Relaxed surfaces of Sc2Ge2O7 (Fd-3m)

Miller indices refer to the conventional cell with roughly a = 9.6 Å. A slab's termination, or an adsorbate's site, needn't be the most stable one. Unless it was free, the lattice is the bulk crystal's, which may come from another functional.

A (331) slab (20 Ge, 70 O and 20 Sc atoms), relaxed in r2SCAN+rVV10 with the first 43 atoms held:
110
Lattice="6.7793 0 0 3.3897 14.7752 0 0 0 26.2753" pbc="T T F"
Ge 3.39 4.666 11.119
Ge 6.779 4.666 11.119
Ge 5.084 12.053 11.119
Sc 8.474 12.053 11.119
O 1.695 3.9 11.299
O 3.681 10.954 11.677
O 6.488 10.954 11.677
O 5.084 1.567 11.849
O 1.695 1.166 11.943
Sc 0 0 12.218
Sc 3.39 0 12.218
O 3.099 6.154 12.21
O 7.07 6.154 12.21
Ge 1.695 7.388 12.218
Sc 5.084 7.388 12.218
O 3.099 8.621 12.227
O 7.07 8.621 12.227
O 8.474 13.609 12.493
O 5.084 13.208 12.588
O 3.681 3.821 12.76
O 6.488 3.821 12.76
O 8.474 10.875 13.138
Sc 1.695 2.722 13.318
Ge 5.084 2.722 13.318
Ge 3.39 10.109 13.318
Ge 6.779 10.109 13.318
O 5.084 9.344 13.499
O 3.681 1.622 13.876
O 6.488 1.622 13.876
O 1.695 7.011 14.048
O 5.084 6.61 14.143
Sc 3.39 5.443 14.418
Sc 6.779 5.443 14.418
O 3.681 11.598 14.409
O 6.488 11.598 14.409
Ge 5.084 12.831 14.418
Sc 8.474 12.831 14.418
O 3.681 14.064 14.426
O 6.488 14.064 14.426
O 1.695 4.277 14.693
O 5.084 3.876 14.787
O 3.099 9.265 14.959
O 7.07 9.265 14.959
O 1.695 5.58 7.433
O 5.084 5.325 7.606
O 5.084 2.696 7.966
Sc 3.358 4.283 7.991
Sc 6.811 4.283 7.991
O 1.695 2.997 8.148
O 5.084 14.007 8.248
O 8.474 13.536 8.446
O 3.256 7.929 8.457
O 6.913 7.929 8.457
Ge 1.695 6.858 8.774
Sc 5.084 6.876 8.841
Ge 3.398 14.03 8.963
Ge 6.77 14.03 8.963
O 3.069 5.596 9.548
O 7.1 5.596 9.548
O 3.572 0.86 9.623
O 6.597 0.86 9.623
Ge 5.084 2.123 9.64
O 5.084 11.008 9.604
O 8.474 10.576 9.839
Sc 1.695 2.258 9.911
Sc 3.352 9.353 10.026
Sc 6.817 9.353 10.026
O 3.669 3.201 10.054
O 6.5 3.201 10.054
O 8.474 7.816 10.402
O 5.084 8.254 10.436
O 3.55 13.234 10.535
O 6.618 13.234 10.535
O 5.084 5.397 11.039
Sc 5.084 8.368 15.318
O 1.695 1.595 15.377
Ge 8.474 8.215 15.476
Ge 3.37 0.777 15.567
Ge 6.799 0.777 15.567
O 5.084 0.03 15.75
O 3.136 7.054 16.1
O 7.033 7.054 16.1
O 5.084 12.29 16.281
O 8.474 12.052 16.421
Ge 5.084 3.45 16.506
O 3.68 2.319 16.627
O 6.489 2.319 16.627
Sc 1.695 3.443 16.588
O 3.717 4.67 16.816
O 6.452 4.67 16.816
O 8.474 9.309 17.003
O 5.084 9.574 17.011
Sc 3.396 10.942 17.061
Sc 6.773 10.942 17.061
O 3.729 14.647 17.149
O 6.44 14.647 17.149
Ge 5.084 13.46 17.634
Sc 8.474 13.643 17.582
Ge 3.305 6.234 17.689
Ge 6.864 6.234 17.689
O 1.695 5.323 17.913
O 5.084 6.66 18.037
O 3.582 12.569 18.336
O 6.587 12.569 18.336
Sc 5.084 8.699 18.794
Ge 8.474 8.874 18.751
O 3.031 7.52 18.92
O 7.138 7.52 18.92
O 3.213 9.919 18.968
O 6.956 9.919 18.968

A (100) slab (12 Ge, 42 O and 12 Sc atoms), relaxed in r2SCAN+rVV10:
66
Lattice="6.7793 0 0 0 6.7793 0 0 0 29.2811" pbc="T T F"
O 3.878 1.883 7.042
O 3.878 4.897 7.042
Sc 3.502 0 7.489
Ge 3.582 3.39 7.782
O 2.058 3.39 8.612
O 2.033 0 8.717
O 6.556 1.844 8.696
O 6.556 4.935 8.696
O 4.737 0 9.104
O 4.536 3.39 9.428
Sc 1.408 1.702 9.699
Sc 1.408 5.077 9.699
Ge 5.213 1.63 9.782
Ge 5.213 5.149 9.782
O 3.744 1.528 10.975
O 3.744 5.251 10.975
O 6.372 1.527 11.18
O 1.589 3.39 11.153
O 6.372 5.253 11.18
O 1.642 0 11.431
Ge 3.386 0 12.111
Sc 3.26 3.39 12.221
Ge 6.767 0 12.288
Sc 0.119 3.39 12.468
O 5.058 0 13.023
O 3.086 1.39 13.406
O 5.033 3.39 13.415
O 3.086 5.389 13.406
O 0.309 1.39 13.479
O 0.309 5.39 13.479
O 1.733 3.39 13.871
Ge 1.724 1.695 14.641
Sc 4.976 1.695 14.641
Ge 1.724 5.084 14.641
Sc 4.976 5.084 14.641
O 1.733 0 15.41
O 0.309 2 15.802
O 0.309 4.779 15.802
O 5.033 0 15.866
O 3.086 1.999 15.875
O 3.086 4.78 15.875
O 5.058 3.39 16.258
Sc 0.119 0 16.814
Ge 6.767 3.39 16.993
Sc 3.26 0 17.06
Ge 3.386 3.39 17.17
O 1.642 3.39 17.851
O 1.589 0 18.128
O 6.372 1.863 18.101
O 6.372 4.916 18.101
O 3.744 1.862 18.306
O 3.744 4.918 18.306
Ge 5.213 1.759 19.5
Ge 5.213 5.02 19.5
Sc 1.408 1.688 19.582
Sc 1.408 5.092 19.582
O 4.536 0 19.853
O 4.737 3.39 20.177
O 6.556 1.545 20.585
O 2.033 3.39 20.565
O 6.556 5.234 20.585
O 2.058 0 20.669
Ge 3.582 0 21.499
Sc 3.502 3.39 21.792
O 3.878 1.507 22.239
O 3.878 5.272 22.239

A (331) slab (20 Ge, 70 O and 20 Sc atoms), relaxed in r2SCAN+rVV10 with the first 42 atoms held:
110
Lattice="6.7793 0 0 3.3897 14.7752 0 0 0 25.7255" pbc="T T F"
O 5.084 5.432 10.938
Ge 3.39 4.666 11.119
Ge 6.779 4.666 11.119
Ge 5.084 12.053 11.119
Sc 8.474 12.053 11.119
O 1.695 3.9 11.299
O 3.681 10.954 11.677
O 6.488 10.954 11.677
O 5.084 1.567 11.849
O 1.695 1.166 11.943
Sc 0 0 12.218
Sc 3.39 0 12.218
O 3.099 6.154 12.21
O 7.07 6.154 12.21
Ge 1.695 7.388 12.218
Sc 5.084 7.388 12.218
O 3.099 8.621 12.227
O 7.07 8.621 12.227
O 8.474 13.609 12.493
O 5.084 13.208 12.588
O 3.681 3.821 12.76
O 6.488 3.821 12.76
O 8.474 10.875 13.138
Sc 1.695 2.722 13.318
Ge 5.084 2.722 13.318
Ge 3.39 10.109 13.318
Ge 6.779 10.109 13.318
O 5.084 9.344 13.499
O 3.681 1.622 13.876
O 6.488 1.622 13.876
O 1.695 7.011 14.048
O 5.084 6.61 14.143
Sc 3.39 5.443 14.418
Sc 6.779 5.443 14.418
O 3.681 11.598 14.409
O 6.488 11.598 14.409
Ge 5.084 12.831 14.418
Sc 8.474 12.831 14.418
O 3.681 14.064 14.426
O 6.488 14.064 14.426
O 1.695 4.277 14.693
O 5.084 3.876 14.787
O 1.695 5.355 7.431
O 5.084 5.115 7.632
O 3.561 10.293 7.691
O 6.608 10.293 7.691
O 3.71 12.692 7.712
O 6.459 12.692 7.712
Ge 5.084 11.333 7.882
Sc 8.474 11.417 7.859
Sc 3.386 4.032 8.043
Sc 6.783 4.032 8.043
O 5.084 2.505 8.069
O 1.695 2.834 8.149
O 3.236 7.69 8.37
O 6.933 7.69 8.37
Ge 1.695 6.65 8.744
O 1.695 0.004 8.757
Sc 5.084 6.618 8.89
O 8.474 13.341 8.929
Ge 3.472 13.96 8.966
Ge 6.697 13.96 8.966
O 3.066 5.516 9.525
O 7.103 5.516 9.525
O 5.084 10.964 9.633
Sc 3.368 9.225 9.707
Sc 6.801 9.225 9.707
O 8.474 10.59 9.675
Ge 5.084 1.985 9.815
O 3.707 0.72 9.876
O 6.462 0.72 9.876
Sc 1.695 1.949 9.855
O 3.676 3.165 10.076
O 6.493 3.165 10.076
O 8.474 7.787 10.336
O 5.084 8.222 10.324
O 3.656 13.166 10.583
O 6.513 13.166 10.583
O 3.121 9.219 14.949
O 7.048 9.219 14.949
O 1.695 1.528 15.405
Sc 5.084 8.381 15.359
Ge 3.391 0.701 15.576
Ge 6.778 0.701 15.576
Ge 8.474 8.275 15.597
O 8.474 14.768 15.775
O 3.197 7.064 16.173
O 6.972 7.064 16.173
O 5.084 12.344 16.185
O 8.474 12.07 16.271
Sc 1.695 3.228 16.494
Ge 5.084 3.41 16.508
O 3.683 2.278 16.607
O 6.486 2.278 16.607
Sc 3.403 10.855 16.625
Sc 6.766 10.855 16.625
O 5.084 9.718 16.817
O 3.615 4.596 16.939
O 6.554 4.596 16.939
O 8.474 9.46 17.021
O 3.725 14.58 17.19
O 6.444 14.58 17.19
Ge 5.084 13.334 17.639
Sc 8.474 13.487 17.595
Ge 3.4 6.215 17.719
Ge 6.769 6.215 17.719
O 3.552 12.357 18.215
O 6.617 12.357 18.215
O 1.695 6.06 18.407
O 5.084 6.547 18.365

A (110) slab (12 Ge, 42 O and 12 Sc atoms), relaxed in r2SCAN+rVV10 with the first 22 atoms held:
66
Lattice="6.7793 0 0 0 9.5874 0 0 0 23.6653" pbc="T T F"
O 3.681 3.595 10.84
O 6.488 3.595 10.84
O 0.291 5.992 10.84
O 3.099 5.992 10.84
Sc 1.695 2.397 11.131
Ge 5.084 2.397 11.131
Ge 1.695 7.191 11.131
Sc 5.084 7.191 11.131
O 3.681 1.198 11.422
O 6.488 1.198 11.422
O 0.291 8.389 11.422
O 3.099 8.389 11.422
Ge 0 0 12.826
Ge 3.39 0 12.826
O 1.695 0.787 12.826
O 5.084 3.184 12.826
O 1.695 3.595 12.826
Sc 0 4.794 12.826
Sc 3.39 4.794 12.826
O 5.084 5.992 12.826
O 1.695 6.404 12.826
O 5.084 8.801 12.826
O 3.578 1.295 7.395
O 6.591 1.295 7.395
O 0.188 8.293 7.395
O 3.202 8.293 7.395
Ge 5.084 2.307 7.852
Sc 1.695 2.487 7.858
Sc 5.084 7.1 7.858
Ge 1.695 7.28 7.852
O 3.729 3.568 8.036
O 6.44 3.568 8.036
O 0.34 6.02 8.036
O 3.05 6.02 8.036
Sc 0 0 9.061
Sc 3.39 0 9.061
O 1.695 1.242 9.391
O 1.695 3.982 9.426
Ge 0 4.794 9.37
Ge 3.39 4.794 9.37
O 5.084 5.606 9.426
O 5.084 8.346 9.391
O 5.084 1.509 9.456
O 1.695 8.078 9.456
O 3.677 1.196 14.209
O 6.492 1.196 14.209
O 0.288 8.391 14.209
O 3.102 8.391 14.209
Sc 1.695 2.189 14.424
Sc 5.084 7.398 14.424
Ge 5.084 2.326 14.642
Ge 1.695 7.261 14.642
O 3.567 3.524 14.941
O 6.602 3.524 14.941
O 0.177 6.063 14.941
O 3.213 6.063 14.941
Sc 0 0 16.008
Sc 3.39 0 16.008
O 1.695 1.185 16.111
O 5.084 8.402 16.111
Ge 0 4.794 16.171
Ge 3.39 4.794 16.171
O 5.084 1.476 16.269
O 1.695 8.112 16.269
O 1.695 4.6 16.86
O 5.084 4.988 16.86

A (111) slab (8 Ge, 28 O and 8 Sc atoms), relaxed in r2SCAN+rVV10 with the first 19 atoms held:
44
Lattice="6.7793 0 0 -3.3897 5.8711 0 0 0 24.5867" pbc="T T F"
O 5.084 0.979 9.98
Sc 0 0 10.672
Sc 3.39 0 10.672
Sc -1.695 2.936 10.672
Ge 1.695 2.936 10.672
O -1.695 4.893 11.364
O 0.291 2.125 11.601
O 3.099 2.125 11.601
O 1.695 4.556 11.601
O 3.681 0.168 12.985
O 6.488 0.168 12.985
O 5.084 2.599 12.985
Ge 0 1.957 13.439
Ge 3.39 1.957 13.439
Sc -1.695 4.893 13.439
Ge 1.695 4.893 13.439
O 1.695 1.315 13.894
O 0.291 3.746 13.894
O 3.099 3.746 13.894
O 0.295 2.127 7.299
O 3.095 2.127 7.299
O 1.695 4.552 7.299
Sc 5.084 0.979 7.87
Ge 1.695 1.056 7.878
Ge 0.067 3.875 7.878
Ge 3.323 3.875 7.878
O -1.695 3.269 8.043
O -3.101 5.704 8.043
O -0.289 5.704 8.043
O 1.695 1.3 9.667
O 0.279 3.753 9.667
O 3.111 3.753 9.667
O -0.328 1.768 15.231
O 3.717 1.768 15.231
O 1.695 5.271 15.231
O -1.695 4.893 15.367
Sc 1.695 0.984 16.229
Sc 0.005 3.911 16.229
Sc 3.385 3.911 16.229
Ge 5.084 0.979 16.34
O 1.695 2.936 16.759
O 3.538 0.085 17.064
O 6.631 0.085 17.064
O 5.084 2.765 17.064

A (111) slab (24 Ge, 84 O and 24 Sc atoms), relaxed in r2SCAN+rVV10 with the first 57 atoms held:
132
Lattice="11.7421 0 0 5.8711 10.169 0 0 0 25.9706" pbc="T T F"
Ge 3.914 0 11.147
Ge 9.785 0 11.147
Sc 0.979 1.695 11.147
Ge 6.85 1.695 11.147
Ge 3.914 3.39 11.147
Ge 9.785 3.39 11.147
Sc 6.85 5.084 11.147
Ge 12.721 5.084 11.147
Ge 3.914 6.779 11.147
Ge 9.785 6.779 11.147
Ge 6.85 8.474 11.147
Sc 12.721 8.474 11.147
O 5.703 0.291 11.601
O 3.272 1.695 11.601
O 5.703 3.099 11.601
O 11.574 3.681 11.601
O 9.143 5.084 11.601
O 11.574 6.488 11.601
O 5.703 7.07 11.601
O 15.014 8.474 11.601
O 5.703 9.878 11.601
O 9.617 0.291 12.985
O 7.186 1.695 12.985
O 9.617 3.099 12.985
O 3.746 3.681 12.985
O 13.057 5.084 12.985
O 3.746 6.488 12.985
O 9.617 7.07 12.985
O 7.186 8.474 12.985
O 9.617 9.878 12.985
O 0.979 1.695 13.223
O 6.85 5.084 13.223
O 12.721 8.474 13.223
Sc 0 0 13.915
Sc 5.871 0 13.915
Sc 2.936 1.695 13.915
Ge 8.807 1.695 13.915
Sc 5.871 3.39 13.915
Sc 11.742 3.39 13.915
Ge 2.936 5.084 13.915
Sc 8.807 5.084 13.915
Sc 5.871 6.779 13.915
Sc 11.742 6.779 13.915
Ge 8.807 8.474 13.915
Sc 14.678 8.474 13.915
O 4.893 1.695 14.607
O 10.764 5.084 14.607
O 4.893 8.474 14.607
O 7.996 0.291 14.845
O 10.427 1.695 14.845
O 7.996 3.099 14.845
O 2.125 3.681 14.845
O 4.556 5.084 14.845
O 13.867 6.488 14.845
O 7.996 7.07 14.845
O 10.427 8.474 14.845
O 7.996 9.878 14.845
O 5.751 0.148 7.501
O 3.118 1.731 7.496
O 5.806 3.22 7.498
O 5.811 6.955 7.496
O 14.865 8.444 7.501
O 17.499 10.027 7.498
O 8.75 1.598 7.815
O 3.051 5.086 7.811
O 8.75 8.575 7.811
Ge 4.892 1.698 8.18
Ge 4.896 8.475 8.18
Sc 1.9 0.108 8.317
Sc 5.015 5.09 8.317
Ge 10.763 5.084 8.311
Sc 13.64 10.066 8.328
Sc 10.628 1.403 8.536
Sc 7.643 3.127 8.536
Sc 2.277 3.366 8.537
Sc 14.023 6.809 8.536
Sc 7.647 7.045 8.537
Sc 10.628 8.769 8.536
O 12.639 1.839 9.104
O 7.015 5.086 9.104
O 12.636 8.328 9.093
O 9.95 3.675 9.237
O 12.392 5.078 9.234
O 9.943 6.491 9.234
O 4.076 0.36 9.347
O 6.455 1.67 9.349
O 4.136 3.067 9.35
O 4.144 7.099 9.347
O 6.459 8.505 9.35
O 15.832 9.814 9.349
O 7.986 0.274 10.712
O 10.407 1.691 10.727
O 8.003 3.079 10.727
O 2.141 3.696 10.73
O 4.583 5.084 10.73
O 13.887 6.466 10.72
O 8.001 7.092 10.73
O 10.399 8.48 10.72
O 7.982 9.9 10.73
O 11.85 6.966 16.037
O 14.37 8.465 16.205
O 11.888 9.898 16.205
O 0.272 0.334 16.441
O 11.928 3.039 16.444
O 6.024 3.792 16.441
O 8.41 5.07 16.444
O 2.611 1.706 16.472
O 6.043 6.504 16.472
Ge 10.697 1.684 16.618
Ge 7.852 3.326 16.618
Ge 2.009 3.464 16.629
Ge 4.77 5.125 16.64
Ge 7.867 6.861 16.629
Ge 7.924 10.083 16.64
Sc 5.021 1.525 16.716
Sc 10.836 5.21 16.702
Ge 13.62 6.808 16.749
Ge 10.828 8.42 16.749
Sc 16.423 8.5 16.716
Ge 13.688 10.15 16.971
O 9.739 0.256 17.065
O 7.094 1.783 17.065
O 13.009 5.039 17.116
O 9.602 7.006 17.116
O 9.595 3.061 17.182
O 3.704 3.756 17.237
O 15.464 6.517 17.197
O 7.272 8.475 17.237
O 9.654 9.871 17.197
O 12.885 7.298 18.356
O 11.62 8.028 18.356
O 13.535 9.885 18.609
